Computed properties of Sr4TeSe3 (R-3m)

This crystal was modelled from Ba4SSe3 (R-3m; itself a constructed crystal) by replacing S by Te, then replacing Ba by Sr.

Our DFT code relaxed the cell in r2SCAN, with our DFT code's soft PAW datasets, plane waves to 500 eV, Gaussian smearing of 0.02 eV. That geometry also served for the hybrid HSE06 (VASP). A copy was also relaxed with PBEsol (our DFT code) and the machine-learned potential PET-OMat-S+D3(BJ).

Computing times, on virtual CPUs of a shared AMD EPYC server
Method | k-points | One run
r2SCAN (our DFT code) | 6×6×6 | 55 s on 1 CPU
PBEsol (our DFT code) | 6×6×6 | 34 s on 1 CPU
r2SCAN+D4 (our DFT code) | 6×6×6 | 40 s on 1 CPU
TASK (VASP) | 6×6×6 | not given
HSE06 (VASP) | 3×3×3 | not given
RS-DDH (our DFT code) | 3×3×3 | 75 s on 1 CPU
PET-OMat-S+D3(BJ) | n/a | under 1 s on 1 CPU
One run is the wall time to compute the 8-atom cell from scratch, at fixed geometry with those k-points, plus any analysis of its bands, orbitals and charges, which differs between methods. One run of RS-DDH (our DFT code) leaves out the run for its permittivity.

Spin-orbit coupling is left out of the properties listed below, though the crystal holds Te.

{"space_group": "R-3m (No. 166, hexagonal axes)", "abc_angstrom": [4.509, 4.509, 44.285], "angles": [90, 90, 120], "sites": [["Te", "3b", 0, 0, 0.5], ["Se", "3a", 0, 0, 0], ["Se", "6c", 0, 0, 0.2526], ["Sr", "6c", 0, 0, 0.1211], ["Sr", "6c", 0, 0, 0.3737]]}

Property | Method and value
Band gap (eV) | r2SCAN gives 2.18, HSE06 gives 2.56, PBEsol gives 1.60
Formation energy (eV/atom) | r2SCAN gives −2.284, PBEsol gives −1.985, PET-OMat-S+D3(BJ) gives −2.021
Volume per atom (Å³) | r2SCAN gives 32.48, PBEsol gives 31.23, PET-OMat-S+D3(BJ) gives 31.56
Mean static permittivity | r2SCAN gives 10.6, PBEsol gives 11.6
Bulk modulus (GPa) | PBEsol gives 43, PET-OMat-S+D3(BJ) gives 42
Harmonic-mean electron mass (m_e) | r2SCAN gives 0.385, PBEsol gives 0.362
Harmonic-mean hole mass (m_e) | r2SCAN gives 0.58, PBEsol gives 0.48

In r2SCAN the gap is indirect; the valence edge is mainly Te p; the conduction edge is mainly Sr d.

At 0 K, r2SCAN finds no imaginary vibration at the zone centre.